Relaxed point defects in Ta4Sb5Co5 (I-4)

Each is one defect in a periodic cell, named by the atoms that it adds and removes. Nearby atoms may have rearranged, and its site needn't be the most stable one. Unless it was free, the lattice is the bulk crystal's, which may come from another functional.

Fe in place of one Co atom (Co19FeSb20Ta16, atomic moments summing to 1 μB), relaxed in r2SCAN:
56
Lattice="9.262 0 -5.9125 0 -9.262 -5.9125 0 9.262 -5.9125" pbc="T T T"
Ta 6.476 -0.9 -14.807
Ta 8.374 2.777 -14.754
Co 8.266 -1.979 -13.436
Co 4.638 -0.004 -13.308
Co 6.609 3.62 -13.168
Sb 6.657 -0.849 -11.858
Sb 2.626 0.842 -11.864
Sb 8.424 -6.654 -11.792
Ta 7.416 -3.746 -11.85
Ta 3.74 -1.846 -11.813
Ta 5.536 1.838 -11.801
Sb 8.43 2.606 -11.793
Ta 7.413 5.516 -11.843
Co 5.635 -2.663 -10.485
Co 3.64 2.654 -10.482
Co 5.624 6.604 -10.476
Co 9.258 -4.645 -10.347
Co 7.297 -8.266 -10.216
Co 1.974 -1.002 -10.227
Co 7.312 0.99 -10.211
Sb 2.025 -5.473 -8.906
Sb 7.237 -3.801 -8.899
Ta 0.898 -2.789 -8.858
Ta 6.479 -0.905 -8.898
Sb 0.005 -0.005 -8.87
Ta 2.793 0.891 -8.906
Sb 2.025 3.788 -8.906
Sb 7.242 5.472 -8.902
Sb 3.762 7.264 -8.859
Sb 5.48 -7.249 -8.84
Sb 3.791 -2.02 -8.849
Sb 9.248 0.005 -8.776
Sb 5.486 2.012 -8.843
Ta 8.377 2.788 -8.845
Co 1.006 -7.279 -7.513
Co 8.247 -1.987 -7.512
Co 1.011 1.969 -7.525
Co 4.641 -0.002 -7.405
Co 2.67 -3.637 -7.274
Co 6.611 3.626 -7.265
Co 2.66 5.638 -7.269
Sb 2.662 0.872 -5.965
Ta 1.856 -5.532 -5.938
Sb 4.635 -4.633 -5.917
Sb 0.849 -2.671 -5.903
Ta 3.726 -1.84 -5.899
Sb 6.642 -0.849 -5.942
Ta 5.539 1.848 -5.89
Ta 1.851 3.745 -5.943
Sb 4.635 4.633 -5.928
Sb 0.845 6.643 -5.889
Co 3.643 2.676 -4.571
Fe 1.863 -0.943 -4.367
Co 0.003 4.628 -4.437
Ta 2.781 0.908 -2.995
Ta 0.872 -2.791 -2.942

Fe in place of one Co atom (Co19FeSb20Ta16, charge +1, atomic moments summing to 2 μB), relaxed in r2SCAN:
56
Lattice="9.262 0 -5.9125 0 -9.262 -5.9125 0 9.262 -5.9125" pbc="T T T"
Ta 6.475 -0.899 -14.806
Ta 8.376 2.775 -14.75
Co 8.261 -1.979 -13.441
Co 4.63 -0.004 -13.314
Co 6.609 3.618 -13.166
Ta 7.413 -3.745 -11.853
Sb 6.655 -0.85 -11.86
Sb 2.622 0.838 -11.863
Sb 8.426 -6.649 -11.789
Ta 3.74 -1.847 -11.815
Ta 5.537 1.832 -11.802
Sb 8.428 2.612 -11.791
Sb 4.636 4.621 -11.821
Ta 7.411 5.515 -11.843
Co 5.634 -2.666 -10.488
Co 3.639 2.645 -10.48
Co 5.614 6.602 -10.483
Co 7.299 -8.266 -10.215
Co 1.978 -1.003 -10.227
Co 7.322 0.986 -10.211
Sb 2.021 -5.461 -8.903
Sb 7.234 -3.805 -8.901
Ta 0.895 -2.784 -8.861
Sb 3.792 -2.025 -8.855
Ta 6.48 -0.912 -8.899
Sb 0.006 -0.005 -8.874
Ta 2.801 0.882 -8.91
Sb 2.032 3.776 -8.9
Sb 7.24 5.474 -8.905
Sb 3.743 7.278 -8.875
Sb 5.484 -7.249 -8.838
Sb 9.241 0.011 -8.755
Sb 5.492 2.009 -8.844
Ta 8.377 2.796 -8.846
Co 1.009 -7.275 -7.509
Co 8.248 -1.992 -7.51
Co 1.011 1.953 -7.511
Co 4.651 -0.008 -7.407
Co 2.673 -3.637 -7.272
Co 6.612 3.627 -7.263
Co 2.654 5.634 -7.275
Sb 2.701 0.891 -5.972
Ta 1.858 -5.537 -5.93
Sb 0.839 -2.683 -5.914
Ta 3.739 -1.849 -5.918
Sb 6.649 -0.847 -5.94
Ta 5.549 1.853 -5.889
Ta 1.853 3.75 -5.936
Sb 4.635 4.634 -5.928
Sb 0.842 6.651 -5.885
Co 3.641 2.686 -4.561
Co 0.004 -4.649 -4.427
Fe 1.823 -0.923 -4.394
Co 0.003 4.633 -4.438
Ta 2.778 0.936 -2.985
Ta 0.868 -2.806 -2.93

Fe in place of one Co atom (Co49FeSb50Ta40, charge -1), relaxed in r2SCAN:
140
Lattice="-9.262 9.262 5.9125 4.631 13.893 2.9562 -9.262 0 -11.8249" pbc="T T T"
Sb -7.247 3.793 -8.897
Sb -11.275 5.481 -8.9
Ta -6.474 10.134 -8.905
Ta -10.156 2.791 -8.843
Ta -8.358 6.488 -8.848
Co -8.264 1.974 -7.518
Co -10.276 7.295 -7.514
Co -8.272 11.243 -7.515
Co -4.616 9.261 -7.377
Co -6.606 14.894 -7.262
Co -6.594 5.626 -7.247
Sb -6.649 10.108 -5.954
Ta -7.419 3.739 -5.935
Sb -4.629 4.629 -5.91
Ta -11.105 5.528 -5.938
Sb -8.416 6.651 -5.887
Ta -14.79 7.422 -5.886
Ta -5.519 7.42 -5.889
Sb -11.878 8.421 -5.943
Sb -15.916 10.112 -5.943
Ta -13.004 11.11 -5.884
Ta -3.738 11.106 -5.886
Sb -10.11 11.874 -5.881
Ta -7.421 12.999 -5.94
Sb -4.633 13.894 -5.913
Ta -11.105 14.786 -5.937
Sb -8.418 15.913 -5.879
Co -5.631 2.655 -4.561
Co -12.896 6.608 -4.561
Co -3.627 6.603 -4.562
Co -14.897 11.922 -4.56
Co -5.633 11.92 -4.564
Co -12.877 15.863 -4.555
Co -9.263 4.632 -4.431
Co -9.261 13.894 -4.431
Co -7.29 8.263 -4.305
Co -11.239 10.267 -4.302
Co -1.972 10.266 -4.303
Co -7.289 17.524 -4.303
Co -11.234 19.528 -4.304
Sb -7.242 3.784 -2.986
Sb -2.02 5.474 -2.988
Ta -12.052 8.373 -2.981
Ta -2.788 8.37 -2.983
Sb -9.263 9.262 -2.961
Ta -15.738 10.159 -2.982
Ta -6.474 10.155 -2.988
Sb -7.241 13.048 -2.989
Sb -11.278 14.739 -2.985
Sb -2.022 14.74 -2.987
Ta -12.05 17.63 -2.979
Sb -9.262 18.526 -2.958
Sb -3.784 2.015 -2.924
Ta -8.368 6.476 -2.933
Sb -5.477 7.243 -2.928
Sb -13.05 11.286 -2.923
Sb -3.786 11.282 -2.925
Ta -10.155 12.052 -2.93
Ta -0.894 12.053 -2.931
Ta -8.367 15.738 -2.927
Sb -14.733 16.501 -2.92
Sb -5.477 16.507 -2.923
Sb -13.054 20.543 -2.925
Co -10.263 7.292 -1.61
Co -1.007 7.289 -1.612
Co -8.261 11.236 -1.609
Co -10.259 16.55 -1.603
Co -13.895 9.265 -1.477
Co -4.633 9.262 -1.48
Co -6.603 5.633 -1.351
Co -2.658 3.626 -1.35
Co -11.918 12.891 -1.346
Co -2.659 12.893 -1.348
Co -6.604 14.895 -1.347
Co -11.921 22.158 -1.348
Sb -0.847 2.609 0.031
Sb -4.63 4.629 -0.001
Ta -1.839 5.521 -0.027
Sb -8.415 6.653 0.029
Sb 0.844 6.665 0.035
Ta -5.522 7.419 0.025
Sb -11.873 8.417 -0.033
Sb -2.612 8.415 -0.031
Sb -6.65 10.107 -0.035
Ta -12.999 11.106 0.027
Ta -3.739 11.105 0.026
Sb -10.106 11.872 0.03
Sb -0.845 11.872 0.031
Ta -7.419 13 -0.026
Ta 1.846 12.998 -0.027
Sb -4.631 13.894 0.001
Ta -11.102 14.786 -0.025
Ta -1.842 14.783 -0.024
Sb -8.415 15.913 0.036
Ta -5.523 16.683 0.03
Sb -11.869 17.679 -0.029
Sb -6.652 19.371 -0.03
Sb -10.11 21.139 0.032
Co -3.631 6.604 1.349
Co -5.634 11.92 1.347
Co -3.63 15.866 1.35
Co -0.005 4.623 1.471
Co -9.262 13.891 1.477
Co -0.001 13.893 1.478
Co -7.287 8.263 1.605
Fe 1.987 8.254 1.618
Co -11.234 10.265 1.604
Co -1.983 10.267 1.603
Co -7.287 17.523 1.61
Ta -2.788 8.373 2.933
Sb 0.002 9.261 2.942
Ta -6.474 10.155 2.929
Sb -7.243 13.046 2.924
Sb 2.022 13.039 2.924
Sb -2.018 14.737 2.927
Ta -2.789 17.633 2.932
Ta -6.471 19.418 2.934
Sb -5.478 7.243 2.988
Sb -9.262 9.262 2.952
Sb -3.789 11.283 2.988
Ta -10.155 12.05 2.982
Ta -0.895 12.048 2.984
Ta -8.369 15.734 2.988
Ta 0.893 15.732 2.984
Sb -5.476 16.504 2.997
Sb -9.26 18.524 2.957
Co -8.263 11.236 4.304
Co -1.002 16.551 4.306
Co -8.264 20.503 4.3
Co -4.636 9.266 4.437
Co -4.629 18.535 4.425
Co -2.661 12.892 4.566
Co -6.613 14.888 4.558
Ta -7.424 13.007 5.887
Sb -4.635 13.9 5.913
Sb -2.619 17.678 5.882
Sb -6.662 19.363 5.885
Ta -3.743 20.366 5.937
Ta -5.536 16.686 5.956
Co -5.629 21.19 7.25
